Relaxed structures: amorphous Co44Fe30Zr19Ta7

A learned potential made each cell by melting and quenching, and DFT then relaxed it at 0 K.

A cell of the glass, with its volume free (Co43Fe29Ta7Zr19), relaxed in r2SCAN:
98
Lattice="11.0752 0 0 0 11.0752 0 0 0 11.0752" pbc="T T T"
Ta 2.112 9.698 0.029
Co 8.806 4.967 0.319
Ta 10.414 9.909 0.729
Fe 0.733 4.651 1.015
Zr 3.189 1.329 1.055
Co 7.149 6.769 1.147
Fe 6.385 9.179 1.145
Zr 10.324 6.882 1.19
Co 8.143 10.937 1.177
Co 5.795 0.422 1.324
Fe 5.447 2.756 1.423
Zr 4.23 7.638 1.354
Fe 9.94 1.291 1.543
Fe 4.674 5.087 1.746
Co 0.89 2.378 1.89
Co 2.793 3.781 1.907
Fe 7.084 4.445 2.008
Fe 8.502 8.706 2.167
Co 3.644 10.228 2.209
Fe 2.109 6.172 2.256
Co 1.71 8.525 2.286
Co 0.987 10.991 2.336
Zr 9.722 3.759 2.575
Ta 7.369 1.741 2.991
Fe 6.849 10.235 3.248
Fe 8.457 6.427 3.281
Co 6.41 7.97 3.344
Fe 10.681 8.622 3.288
Fe 9.461 10.798 3.328
Co 0.071 6.026 3.516
Co 2.512 1.547 3.587
Ta 4.785 3.291 3.704
Fe 5.934 5.833 3.692
Fe 4.231 8.723 3.86
Co 11.024 1.398 4.024
Co 3.643 5.466 4.037
Co 2.079 10.172 4.222
Zr 1.493 3.942 4.278
Zr 4.771 0.413 4.37
Fe 7.516 4.226 4.379
Co 8.482 8.757 4.541
Co 8.968 2.35 4.847
Zr 1.917 7.554 4.917
Co 9.593 5.033 4.963
Fe 10.072 7.289 5.339
Co 6.505 2.335 5.394
Co 4.784 7.125 5.414
Ta 7.768 0.084 5.488
Fe 6.296 8.99 5.471
Ta 10.849 9.807 5.516
Fe 7.486 6.646 5.723
Co 3.591 3 5.875
Zr 1.747 1.118 6.102
Fe 4.019 9.636 6.153
Co 0.623 5.658 6.306
Co 10.05 0.698 6.431
Co 2.948 5.342 6.398
Zr 5.517 4.837 6.458
Zr 10.457 3.322 6.659
Fe 7.979 4.138 6.825
Co 1.908 9.698 6.933
Co 9.45 6.028 7.296
Zr 5.184 1.523 7.397
Fe 3.446 7.574 7.351
Fe 0.32 7.755 7.36
Co 6.251 10.272 7.382
Zr 8.525 8.686 7.451
Co 1.608 3.602 7.593
Co 5.786 7.845 7.682
Zr 8.218 1.498 7.993
Fe 3.65 3.854 8.327
Co 2.142 6.132 8.504
Fe 4.22 9.745 8.628
Co 6.307 3.589 8.735
Zr 10.891 10.533 8.682
Co 0.076 2.152 8.846
Co 4.811 5.779 8.907
Co 1.784 8.655 8.906
Co 9.062 3.636 8.998
Zr 2.662 0.943 9.061
Zr 7.7 5.933 9.123
Zr 11.066 5.182 9.349
Fe 10.535 7.927 9.623
Co 3.705 7.697 9.818
Zr 7.119 10.465 9.882
Co 5.245 1.116 10.021
Fe 5.999 7.89 10.116
Co 9.404 0.982 10.266
Fe 1.757 3.079 10.434
Fe 4.492 3.265 10.409
Ta 3.005 5.343 10.733
Fe 8.419 8.323 10.765
Co 5.944 5.147 10.948
Co 4.512 10.053 10.927
Co 0.742 0.879 10.95
Zr 7.536 2.595 10.979
Co 10.418 3.048 10.997
Co 1.466 7.243 10.997

A cell of the glass, with its volume free (Co45Fe31Ta7Zr19), relaxed in r2SCAN:
102
Lattice="11.1967 0 0 0 11.1967 0 0 0 11.1967" pbc="T T T"
Co 10.68 5.069 0.133
Co 3.928 9.961 0.281
Fe 10.98 2.203 0.365
Co 8.672 1.583 0.61
Co 10.707 9.157 0.641
Fe 7.998 10.567 0.842
Fe 8.831 3.866 0.881
Fe 6.64 4.882 0.945
Fe 3.973 1.163 0.982
Zr 4.229 4.184 1.278
Ta 1.024 7.234 1.321
Zr 1.422 4.075 1.53
Ta 8.874 6.491 1.61
Ta 6.567 8.564 1.817
Co 1.658 1.286 1.93
Ta 6.625 2.265 1.896
Co 1.646 9.721 1.928
Co 5.533 10.807 1.917
Zr 10.414 0.092 2.184
Co 3.766 8.56 2.192
Co 3.017 6.206 2.359
Co 5.542 6.431 2.433
Co 9.011 8.875 2.387
Co 10.307 4.66 2.582
Co 9.223 2.429 2.768
Co 3.47 2.321 3.029
Fe 3.321 10.989 2.961
Fe 7.914 4.539 3.229
Co 11.158 8.571 3.23
Co 7.621 11.149 3.17
Co 1.003 2.662 3.813
Zr 0.832 6.024 4.02
Fe 5.336 0.967 4.101
Zr 5.394 3.932 4.084
Fe 2.917 4.487 4.119
Co 2.234 8.469 4.165
Co 7.49 8.686 4.306
Zr 5.056 9.288 4.263
Fe 7.556 2.217 4.495
Co 4.007 6.711 4.463
Fe 9.557 9.796 4.544
Zr 0.97 11.058 4.456
Fe 6.423 6.515 4.639
Co 9.67 1.05 4.717
Zr 9.099 6.762 4.819
Zr 10.003 3.658 5.033
Co 3.135 10.534 5.357
Zr 3.168 2.003 5.641
Ta 7.399 10.978 5.677
Fe 7.429 4.351 5.779
Fe 1.451 3.909 5.928
Ta 0.259 8.424 5.965
Fe 2.398 6.39 6.172
Co 0.286 1.656 6.333
Fe 5.994 2.323 6.37
Co 0.069 5.718 6.574
Co 3.092 8.557 6.587
Co 8.686 8.803 6.557
Co 10.077 10.919 6.665
Zr 4.756 5.098 6.947
Zr 5.815 8.28 6.863
Co 7.394 6.275 7.167
Zr 4.777 11.107 7.183
Ta 8.631 2.002 7.29
Co 9.13 4.65 7.399
Zr 1.667 10.68 7.596
Co 11.081 3.385 7.667
Fe 9.726 7.022 7.717
Co 7.698 10.423 7.973
Co 6.878 3.796 8.09
Fe 1.926 4.87 8.055
Fe 1.091 7.465 8.238
Fe 1.992 2.105 8.338
Fe 4.329 2.676 8.289
Co 3.358 6.905 8.532
Fe 6.336 1.323 8.679
Co 7.91 8.101 8.797
Fe 10.857 1.215 8.87
Co 10.85 5.354 8.929
Zr 10.278 9.471 8.889
Co 5.723 7.026 8.999
Fe 3.538 9.204 9.048
Co 8.342 0.665 9.619
Fe 3.969 0.532 9.672
Co 9.609 3.15 9.681
Fe 3.334 4.427 9.837
Zr 8.319 5.587 9.816
Fe 0.861 3.605 9.924
Co 5.621 4.913 9.854
Zr 6.116 9.631 9.951
Fe 7.328 2.945 10.281
Fe 1.571 6.015 10.299
Co 10.564 7.25 10.328
Co 1.668 8.455 10.354
Co 5.031 2.643 10.559
Co 2.56 2.375 10.789
Zr 1.51 11.093 10.832
Co 10.142 11.194 10.784
Fe 8.573 8.47 11.026
Fe 6.24 0.743 11.1
Co 6.703 7.059 11.132
Zr 4.046 7.164 11.183

A cell of the glass, with its volume free (Co43Fe29Ta7Zr19), relaxed in r2SCAN:
98
Lattice="11.0732 0 0 0 11.0732 0 0 0 11.0732" pbc="T T T"
Co 8.476 6.743 0.166
Fe 6.639 5.014 0.294
Co 7.729 9.171 0.256
Fe 1.266 1.95 0.476
Fe 9.067 4.442 0.65
Ta 3.406 0.256 0.671
Co 2.086 4.346 0.66
Fe 9.761 2.079 0.838
Co 0.48 10.878 0.901
Zr 4.282 3.432 1.317
Zr 6.135 7.526 1.448
Fe 1.66 8.84 1.394
Fe 6.146 10.834 1.463
Zr 10.941 6.271 1.56
Zr 7.133 2.495 1.884
Co 0.199 3.544 1.878
Fe 3.172 6.816 1.993
Zr 8.953 10.871 2.123
Fe 8.775 8.09 2.208
Fe 4.18 9.449 2.297
Co 5.421 5.481 2.607
Co 4.526 1.009 2.699
Co 0.066 1.18 2.698
Fe 2.363 2.074 2.77
Ta 8.025 5.342 2.761
Co 2.05 10.857 2.798
Fe 10.959 9.199 2.96
Co 6.953 9.369 2.992
Co 9.349 3.129 3.093
Zr 2.041 4.732 3.341
Co 1.093 7.215 3.508
Fe 4.764 7.586 3.757
Co 7.05 0.77 3.868
Co 10.606 4.875 4.123
Fe 9.864 7.128 4.068
Co 9.344 1.276 4.397
Co 0.53 2.655 4.43
Fe 5.077 2.312 4.47
Zr 2.488 9.003 4.55
Zr 7.253 7.471 4.656
Co 8.896 9.602 4.692
Co 0.11 10.952 4.728
Zr 5.445 10.262 4.834
Co 7.405 2.942 4.879
Co 3.199 6.42 4.908
Zr 5.559 4.942 5.121
Co 3.221 3.637 5.158
Zr 2.58 1.092 5.402
Co 8.564 5.228 5.375
Fe 11.057 8.812 5.61
Fe 9.642 3.206 5.775
Ta 0.751 6.342 5.843
Co 9.308 7.429 6.396
Co 5.563 1.212 6.536
Zr 8.145 0.652 6.572
Fe 10.918 1.21 6.644
Co 3.659 10.213 6.599
Zr 4.825 7.73 6.688
Zr 1.126 3.676 6.904
Co 3.142 5.457 6.983
Fe 7.512 8.869 6.952
Co 2.256 7.944 7.074
Co 7.312 6.318 7.227
Zr 4.275 3.125 7.393
Ta 7.37 3.68 7.38
Co 9.726 9.768 7.46
Ta 1.3 10.242 7.51
Fe 9.811 5.356 7.627
Co 5.848 10.178 7.786
Co 11.006 7.858 7.958
Co 9.614 2.876 8.096
Co 5.382 5.379 8.311
Co 1.242 6 8.453
Fe 1.492 1.686 8.559
Ta 3.951 0.556 8.668
Fe 6.693 1.282 8.824
Co 8.776 7.665 8.758
Co 3.713 9.22 8.773
Fe 3.479 6.829 8.943
Fe 7.928 10.077 9.059
Zr 10.131 0.78 9.44
Fe 3.017 4.551 9.438
Co 8.132 5.187 9.364
Zr 6.287 7.573 9.466
Co 1.534 8.342 9.526
Fe 5.553 3.539 9.776
Fe 10.432 6.405 9.882
Zr 0.096 3.891 9.988
Fe 1.708 10.681 10.027
Fe 8.068 2.896 10.138
Co 3.084 2.355 10.173
Fe 5.681 10.222 10.244
Zr 10.261 8.983 10.732
Co 7.863 0.595 10.901
Co 5.495 1.48 10.939
Co 1.815 6.458 10.861
Co 4.368 5.81 11.026
Ta 3.69 8.411 11.056

A cell of the glass, with its volume free (Co45Fe31Ta7Zr19), relaxed in r2SCAN:
102
Lattice="11.1941 0 0 0 11.1941 0 0 0 11.1941" pbc="T T T"
Co 8.801 1.396 0.115
Fe 3.29 7.59 0.087
Fe 7.401 7.988 0.06
Ta 10.225 3.562 0.304
Fe 2.849 9.953 0.479
Co 3.098 1.22 0.575
Zr 0.479 0.458 0.651
Co 1.454 4.678 0.839
Ta 5.751 6.114 0.809
Co 7.457 3.735 0.874
Co 9.756 8.392 1.06
Fe 4.906 10.948 1.133
Zr 4.55 3.444 1.237
Co 1.072 6.911 1.332
Zr 8.89 6.04 1.372
Fe 7.074 9.722 1.585
Co 3.32 5.899 1.65
Fe 4.971 8.357 1.778
Co 0.659 9.414 1.955
Zr 7.116 1.129 2.124
Fe 9.94 1.866 2.324
Zr 1.644 2.608 2.542
Co 10.833 4.775 2.573
Co 2.538 10.893 2.636
Co 4.395 1.342 2.744
Co 6.8 5.205 2.859
Ta 2.716 8.193 2.883
Zr 9.524 10.157 2.884
Fe 8.558 3.702 3.073
Zr 7.053 7.735 3.304
Ta 11.051 7.31 3.395
Fe 4.929 10.161 3.44
Co 6.173 3.059 3.476
Fe 1.833 5.335 3.458
Co 0.301 0.558 3.626
Ta 4.514 5.681 3.718
Co 3.758 3.297 3.927
Co 7.246 10.208 4.228
Fe 10.627 3.235 4.312
Fe 9.11 5.839 4.315
Fe 0.874 9.531 4.413
Co 4.739 7.967 4.631
Fe 6.098 0.913 4.718
Zr 8.793 1.41 4.932
Zr 3.379 0.955 4.997
Co 8.723 8.201 5.107
Co 1.473 2.805 5.24
Fe 6.893 5.8 5.227
Fe 2.357 7.031 5.234
Fe 2.995 9.551 5.265
Fe 10.073 10.042 5.621
Fe 3.007 4.419 5.78
Zr 5.689 3.357 5.903
Co 8.675 4.19 5.933
Co 10.866 7.734 5.851
Co 5.18 10.066 5.88
Zr 0.262 5.262 5.959
Fe 4.746 6.044 6.363
Fe 6.28 7.968 6.435
Zr 0.802 0.582 6.483
Co 10.446 2.779 6.708
Zr 7.666 10.266 6.871
Co 5.54 0.818 7.103
Co 3.859 8.202 7.052
Zr 8.59 6.823 7.254
Ta 1.389 8.683 7.312
Fe 8.163 2.436 7.441
Co 2.478 5.977 7.415
Co 3.199 10.688 7.439
Fe 3.454 2.029 7.521
Co 9.648 0.279 7.612
Co 1.498 3.286 7.62
Fe 6.909 4.701 7.896
Co 10.076 9.03 7.969
Fe 4.118 4.369 8.137
Fe 5.361 9.567 8.272
Fe 11.164 6.757 8.356
Co 5.816 2.623 8.553
Ta 9.761 4.535 8.608
Co 0.555 10.564 8.816
Zr 5.152 6.847 9.043
Co 7.388 8.586 9.003
Fe 7.488 0.888 9.059
Zr 10.617 1.84 9.204
Co 2.025 1.036 9.287
Co 2.179 6.981 9.339
Fe 1.252 4.686 9.403
Co 3.109 9.179 9.351
Zr 4.494 0.402 9.663
Co 7.97 3.193 9.778
Co 3.679 2.906 9.883
Co 9.353 7.384 9.854
Fe 7.765 5.652 10.072
Co 5.769 4.315 10.168
Zr 9.203 10.184 10.297
Co 3.37 5.22 10.531
Zr 0.616 8.631 10.515
Co 5.208 8.967 10.738
Co 6.771 10.693 10.73
Co 1.569 2.779 10.806
Fe 10.941 5.963 10.806
Co 6.2 1.929 10.889
